Relaxed surfaces of LiNbO2F2 (P21)

Miller indices refer to the conventional cell with roughly a = 5.5 Å, b = 4.9 Å, c = 5.7 Å, beta = 113.0°. A slab's termination, or an adsorbate's site, needn't be the most stable one. Unless it was free, the lattice is the bulk crystal's, which may come from another functional.

A (100) slab (8 F, 4 Li, 4 Nb and 8 O atoms), relaxed in r2SCAN:
24
Lattice="4.7809 0 0 0 5.5541 0 0 0 25.0273" pbc="T T F"
Li 4.684 0.292 7.786
F 3.264 1.317 8.128
F 4.004 4.193 8.203
O 1.008 0.167 9.301
O 1.361 2.958 9.315
Nb 2.256 1.482 9.823
Nb 4.618 4.181 10.083
O 3.789 2.58 10.597
O 3.372 5.393 10.639
F 1.516 1.427 11.678
F 0.898 4.196 11.732
Li 4.754 2.342 12.533
Li 2.363 5.381 12.494
F 3.907 0.742 13.349
F 3.288 3.527 13.295
O 0.981 2.33 14.389
O 1.398 5.143 14.43
Nb 2.228 3.542 14.944
Nb 4.646 0.687 15.205
O 3.398 2.002 15.726
O 3.752 4.765 15.712
F 1.614 3.53 16.825
F 0.874 0.852 16.899
Li 2.293 1.877 17.241

A (100) slab (8 F, 4 Li, 4 Nb and 8 O atoms), relaxed in r2SCAN with the first 10 atoms held:
24
Lattice="4.7809 0 0 0 5.5541 0 0 0 23.9979" pbc="T T F"
Li 2.367 5.353 10.622
Li 4.758 2.37 10.651
F 3.293 3.536 11.436
F 3.898 0.757 11.47
O 0.991 2.326 12.528
O 1.399 5.131 12.54
Nb 2.227 3.576 13.086
Nb 4.618 0.762 13.325
O 3.381 2.012 13.883
O 3.79 4.761 13.871
O 1.141 0.13 6.941
O 1.269 2.913 6.929
Nb 2.242 1.484 7.784
Nb 0.151 4.257 7.812
O 3.531 0.022 8.016
O 3.665 2.794 8.012
F 0.931 4.187 9.55
F 1.497 1.393 9.552
F 1.44 3.669 14.829
F 0.977 0.9 14.852
Li 2.565 1.639 15.976
Li 4.515 4.348 15.963
F 3.529 0.215 16.428
F 3.631 2.941 16.553

A (011) slab (12 F, 6 Li, 6 Nb and 12 O atoms), relaxed in r2SCAN with the first 12 atoms held:
36
Lattice="5.5771 0 0 -2.16 7.0028 0 0 0 24.7727" pbc="T T F"
Li 2.275 2.509 10.942
O 3.956 3.864 10.883
Li 1.142 6.157 11.079
O 0.563 1.254 11.156
F 3.429 1.06 11.683
O 2.854 6.028 12.346
Nb 3.854 4.501 12.611
F -0.012 5.516 12.575
Nb 5.14 1.093 12.698
F 2.318 3.332 12.977
O -0.539 2.86 13.216
F 1.099 0.807 13.889
O 0.203 0.06 7.381
O 0.823 4.594 7.714
Li 2.399 5.575 7.653
Li 3.471 2.381 7.968
F 3.607 4.218 8.007
O -0.447 2.314 8.863
Nb 0.484 0.584 9.031
F 2.182 1.684 8.97
Nb -0.227 4.261 9.068
F 2.264 6.577 9.545
O -0.567 6.093 9.651
F 1.168 4.086 10.447
O 3.869 0.592 14.39
Li 0.079 6.276 14.431
Li 0.992 2.906 14.612
O -1.51 5.017 14.773
F 1.342 4.642 15.373
Nb 3.87 1.039 16.115
F -0.054 2.062 16.096
Nb 3.141 4.731 16.276
F 2.152 0.201 16.366
O 2.983 2.803 16.357
O 2.507 6.493 16.895
F -1.182 4.696 17.663

A (10-1) slab (12 F, 6 Li, 6 Nb and 12 O atoms), relaxed in r2SCAN:
36
Lattice="4.7809 0 0 0 6.1529 0 0 0 28.324" pbc="T T F"
O 4.104 0.878 7.439
F 4.048 3.671 7.357
Li 4.551 5.307 8.156
Nb 4.554 2.185 8.509
O 1.122 3.691 9.139
F 1.075 0.946 9.334
F 3.354 5.241 9.703
O 3.345 2.33 9.867
Nb 2.198 3.939 10.61
Li 2.299 0.844 10.806
F 1.407 2.431 11.644
O 1.312 5.238 11.566
F 3.826 0.63 12.064
O 3.718 3.938 12.083
Li 4.705 2.206 12.917
Nb 4.582 5.237 13.06
O 0.989 0.606 13.88
F 0.891 3.886 13.973
F 3.282 2.184 14.351
O 3.38 5.464 14.444
Nb 2.191 0.832 15.264
Li 2.314 3.863 15.407
O 1.328 2.132 16.241
F 1.436 5.44 16.26
F 3.798 3.639 16.68
O 3.703 0.831 16.758
Li 4.689 5.226 17.518
Nb 4.589 2.131 17.714
O 0.954 3.74 18.457
F 0.964 0.829 18.621
F 3.466 5.123 18.99
O 3.512 2.379 19.185
Nb 2.163 3.885 19.815
Li 2.16 0.762 20.168
O 1.714 5.192 20.885
F 1.658 2.399 20.967

A (20-1) slab (16 F, 8 Li, 8 Nb and 16 O atoms), relaxed in r2SCAN:
48
Lattice="4.7809 0 0 0 10.3106 0 0 0 27.5" pbc="T T F"
F 4.216 4.402 7.369
Li 0.045 6.083 7.801
O 4.019 1.955 8.611
F 3.432 6.782 8.709
O 1.232 5.166 8.969
Nb 4.652 3.531 9.095
Li 3.372 0.684 9.773
O 3.47 4.291 10.223
Nb 2.29 6.134 10.189
F 3.849 9.272 10.153
F 1.215 2.752 10.27
O 1.279 7.608 10.398
F 3.261 1.384 11.509
O 3.738 6.758 11.477
Li 2.357 3.394 11.703
F 1.47 5.162 11.733
Nb 4.612 8.405 11.733
O 1.091 9.998 11.846
F 3.861 3.799 12.936
O 3.435 9.185 12.912
Nb 2.217 0.585 12.991
Li 4.769 5.644 13.009
O 1.343 2.195 13.239
F 0.905 7.534 13.154
O 3.733 1.26 14.261
F 3.295 6.232 14.346
Nb 4.608 2.871 14.509
Li 2.378 8.122 14.491
O 1.045 4.581 14.588
F 1.471 9.967 14.564
O 3.482 3.768 15.654
Li 4.748 0.061 15.797
Nb 2.221 5.361 15.767
F 3.861 8.604 15.767
F 0.87 2.071 15.991
O 1.347 7.008 16.023
O 3.67 6.158 17.102
F 3.605 0.703 17.23
F 1.459 4.494 17.346
Nb 4.681 7.632 17.311
O 1.08 9.475 17.277
Li 0.982 2.771 17.727
Nb 2.262 10.235 18.405
O 3.622 8.6 18.531
F 1.041 6.984 18.791
O 1.629 1.5 18.889
Li 2.436 7.683 19.699
F 1.825 9.364 20.131
